Relaxed structures from a DFT study of the aqueous oxidation of the Si-Ge bond of Si(SiH3)2(OH)-GeH3 (a cluster model of SiGe) by H2O2; 3 further explicit waters, multistep oxidation

They can include metastable forms and fragments. Learned potentials proposed many of the starting structures.

The reactants' complex (1 Ge, 18 H, 6 O and 3 Si atoms, singlet), relaxed in B3LYP-D4 in a continuum of water:
28
pbc="F F F"
O 0.605 1.156 -0.671
Si -0.034 0.983 0.87
Si -1.046 2.996 1.553
Si 1.749 0.475 2.31
Ge -1.706 -0.741 0.925
O 1.475 -1.771 -2.003
O 2.305 -0.622 -1.751
O 1.582 -3.13 0.308
O -1.126 -1.28 -2.833
O -1.159 1.428 -2.623
H -0.055 1.338 -1.405
H -1.625 2.834 2.914
H -0.061 4.111 1.588
H -2.141 3.373 0.618
H 2.415 -0.801 1.941
H 1.218 0.351 3.694
H 2.767 1.56 2.288
H -2.25 -0.908 2.36
H -1.159 -2.107 0.459
H -2.891 -0.378 0.004
H 1.526 -2.282 -1.145
H 1.669 0.034 -1.351
H 2.338 -2.843 0.845
H 0.804 -2.843 0.815
H -1.706 -1.665 -2.158
H -0.212 -1.451 -2.505
H -1.262 0.448 -2.749
H -2.018 1.736 -2.296

The products' complex (1 Ge, 18 H, 6 O and 3 Si atoms, singlet), relaxed in B3LYP-D4 in a continuum of water:
28
pbc="F F F"
O 0.634 0.55 1.357
Si -0.16 1.319 0.112
Si 1.311 2.797 -0.98
Si -2.003 2.374 1.133
Ge -2.102 -0.819 -1.314
O -0.624 0.229 -1.038
O -0.427 -1.895 2.161
O 2.992 -0.447 0.591
O 1.601 -1.544 -1.481
O 0.382 -3.481 0.057
H -0.092 -0.999 1.924
H 0.577 3.593 -2.001
H 2.391 2.04 -1.669
H 1.94 3.743 -0.018
H -1.525 3.406 2.091
H -2.838 1.391 1.876
H -2.858 3.038 0.113
H -3.162 0.11 -1.923
H -1.616 -1.899 -2.283
H -2.524 -1.371 0.054
H 0.881 -0.882 -1.51
H -1.392 -1.816 2.107
H 1.556 0.221 1.152
H 3.616 0.223 0.272
H 1.192 -2.293 -0.981
H 0.058 -2.937 0.818
H -0.421 -3.788 -0.389
H 2.614 -0.865 -0.227

An intermediate (1 Ge, 18 H, 6 O and 3 Si atoms, singlet), relaxed in B3LYP-D4 in a continuum of water:
28
pbc="F F F"
O -1.684 -0.622 0.485
Si -0.217 -1.053 -0.309
Si 1.888 -0.139 0.228
Si -0.281 -2.553 -2.114
Ge 0.209 -2.936 1.375
O -1.867 0.493 -1.955
O -0.528 0.477 -1.369
O -1.689 1.778 1.814
O -0.596 2.752 -0.292
O 1.735 3.828 0.1
H -2.086 -1.315 1.031
H 2.414 0.953 -0.643
H 1.86 0.394 1.619
H 2.88 -1.25 0.2
H -1.364 -3.563 -1.936
H -0.467 -1.941 -3.461
H 1.004 -3.307 -2.143
H 0.874 -2.504 2.722
H 1.133 -4.095 0.886
H -1.083 -3.681 1.85
H -2.418 0.281 -1.173
H -1.723 0.862 1.439
H -1.1 1.72 2.583
H -0.998 2.491 0.614
H -0.486 1.833 -0.781
H 0.32 3.168 -0.143
H 2.435 3.256 -0.256
H 1.836 4.671 -0.371

An intermediate (1 Ge, 18 H, 6 O and 3 Si atoms, singlet), relaxed in B3LYP-D4 in a continuum of water:
28
pbc="F F F"
O -0.838 -0.139 -1.186
Si -0.47 -0.01 0.747
Si -2.653 -0.756 1.21
Si -0.166 2.315 0.575
Ge 0.254 -0.09 3.154
O 1.36 -1.579 -0.686
O 0.884 -1.085 0.615
O -1.493 -2.621 -1.837
O 0.928 1.002 -2.768
O 3.079 0.539 -1.118
H -0.168 0.269 -1.818
H -3.607 -0.756 0.066
H -2.611 -2.142 1.756
H -3.222 0.115 2.276
H -0.773 2.968 1.767
H -0.736 2.96 -0.641
H 1.293 2.621 0.598
H -0.676 0.714 4.114
H 0.313 -1.513 3.786
H 1.671 0.504 3.415
H 2.062 -0.913 -0.882
H 0.744 1.945 -2.899
H -2.241 -2.695 -2.451
H -0.776 -3.123 -2.256
H 1.766 0.964 -2.251
H -1.043 -1.063 -1.515
H 3.993 0.449 -1.431
H 3.127 1.121 -0.341
